Relaxed structures: Cs4Au2AsP

A uniaxial stress strained Cs4Au2AsP along [100]. Positive strain is tensile. Indices refer to the conventional cell of the ordered crystal (Amm2). The atoms and the rest of the lattice relaxed, so that the only stress is the imposed one.

Cs4Au2AsP (Amm2), -0.8% uniaxial strain along [100], relaxed in HSE06 (VASP):
{"group": "Amm2", "cell": {"a": 6.776, "b": 11.071, "c": 7.803}, "sites": [["As", "2a", 0, 0, 0.7728], ["Au", "4c", 0.2566, 0, 0.0052], ["Cs", "4d", 0, 0.1697, 0.3461], ["Cs", "4e", 0.5, 0.1709, 0.6489], ["P", "2b", 0.5, 0, 0.2268]]}

Cs4Au2AsP (Amm2), -0.8% uniaxial strain along [100], relaxed in PBEsol (GPAW):
{"group": "Amm2", "cell": {"a": 6.527, "b": 10.884, "c": 7.725}, "sites": [["As", "2a", 0, 0, 0.7624], ["Au", "4c", 0.2554, 0, 0.0053], ["Cs", "4d", 0, 0.1702, 0.3452], ["Cs", "4e", 0.5, 0.1714, 0.6503], ["P", "2b", 0.5, 0, 0.236]]}

Cs4Au2AsP (Amm2), -0.8% uniaxial strain along [100], relaxed in r2SCAN (VASP):
{"group": "Amm2", "cell": {"a": 6.716, "b": 11.063, "c": 7.764}, "sites": [["As", "2a", 0, 0, 0.7696], ["Au", "4c", 0.2563, 0, 0.0054], ["Cs", "4d", 0, 0.1698, 0.3445], ["Cs", "4e", 0.5, 0.1709, 0.6508], ["P", "2b", 0.5, 0, 0.2291]]}

Cs4Au2AsP (Amm2), -1.6% uniaxial strain along [100], relaxed in HSE06 (VASP):
{"group": "Amm2", "cell": {"a": 6.721, "b": 11.073, "c": 7.836}, "sites": [["As", "2a", 0, 0, 0.7718], ["Au", "4c", 0.2563, 0, 0.0052], ["Cs", "4d", 0, 0.1696, 0.3464], ["Cs", "4e", 0.5, 0.1709, 0.6488], ["P", "2b", 0.5, 0, 0.2274]]}

Cs4Au2AsP (Amm2), -1.6% uniaxial strain along [100], relaxed in PBEsol (GPAW):
{"group": "Amm2", "cell": {"a": 6.474, "b": 10.884, "c": 7.756}, "sites": [["As", "2a", 0, 0, 0.7614], ["Au", "4c", 0.2549, 0, 0.0053], ["Cs", "4d", 0, 0.1702, 0.3458], ["Cs", "4e", 0.5, 0.1714, 0.65], ["P", "2b", 0.5, 0, 0.2364]]}

Cs4Au2AsP (Amm2), -1.6% uniaxial strain along [100], relaxed in r2SCAN (VASP):
{"group": "Amm2", "cell": {"a": 6.662, "b": 11.064, "c": 7.796}, "sites": [["As", "2a", 0, 0, 0.7686], ["Au", "4c", 0.256, 0, 0.0053], ["Cs", "4d", 0, 0.1698, 0.3449], ["Cs", "4e", 0.5, 0.1709, 0.6506], ["P", "2b", 0.5, 0, 0.2296]]}

Cs4Au2AsP (Amm2), -2.4% uniaxial strain along [100], relaxed in HSE06 (VASP):
{"group": "Amm2", "cell": {"a": 6.667, "b": 11.075, "c": 7.869}, "sites": [["As", "2a", 0, 0, 0.7709], ["Au", "4c", 0.256, 0, 0.0051], ["Cs", "4d", 0, 0.1696, 0.3467], ["Cs", "4e", 0.5, 0.1708, 0.6488], ["P", "2b", 0.5, 0, 0.2279]]}

Cs4Au2AsP (Amm2), -2.4% uniaxial strain along [100], relaxed in PBEsol (GPAW):
{"group": "Amm2", "cell": {"a": 6.421, "b": 10.887, "c": 7.789}, "sites": [["As", "2a", 0, 0, 0.7605], ["Au", "4c", 0.2543, 0, 0.0054], ["Cs", "4d", 0, 0.1702, 0.3463], ["Cs", "4e", 0.5, 0.1713, 0.6497], ["P", "2b", 0.5, 0, 0.2367]]}

Cs4Au2AsP (Amm2), -2.4% uniaxial strain along [100], relaxed in r2SCAN (VASP):
{"group": "Amm2", "cell": {"a": 6.608, "b": 11.065, "c": 7.83}, "sites": [["As", "2a", 0, 0, 0.7677], ["Au", "4c", 0.2557, 0, 0.0053], ["Cs", "4d", 0, 0.1698, 0.3454], ["Cs", "4e", 0.5, 0.1709, 0.6503], ["P", "2b", 0.5, 0, 0.2301]]}

Cs4Au2AsP (Amm2), -2.4% uniaxial strain along [100], other dimensions held, relaxed in HSE06 (VASP):
{"group": "Amm2", "cell": {"a": 6.667, "b": 11.07, "c": 7.772}, "sites": [["As", "2a", 0, 0, 0.7688], ["Au", "4c", 0.2562, 0, 0.0052], ["Cs", "4d", 0, 0.1697, 0.3465], ["Cs", "4e", 0.5, 0.1708, 0.6487], ["P", "2b", 0.5, 0, 0.2304]]}

Cs4Au2AsP (Amm2), -2.4% uniaxial strain along [100], other dimensions held, relaxed in PBEsol (GPAW):
{"group": "Amm2", "cell": {"a": 6.421, "b": 10.884, "c": 7.693}, "sites": [["As", "2a", 0, 0, 0.7584], ["Au", "4c", 0.2546, 0, 0.0054], ["Cs", "4d", 0, 0.1705, 0.3459], ["Cs", "4e", 0.5, 0.1715, 0.6498], ["P", "2b", 0.5, 0, 0.2393]]}

Cs4Au2AsP (Amm2), -2.4% uniaxial strain along [100], other dimensions held, relaxed in r2SCAN (VASP):
{"group": "Amm2", "cell": {"a": 6.608, "b": 11.06, "c": 7.732}, "sites": [["As", "2a", 0, 0, 0.7657], ["Au", "4c", 0.2559, 0, 0.0054], ["Cs", "4d", 0, 0.17, 0.345], ["Cs", "4e", 0.5, 0.171, 0.6504], ["P", "2b", 0.5, 0, 0.2326]]}
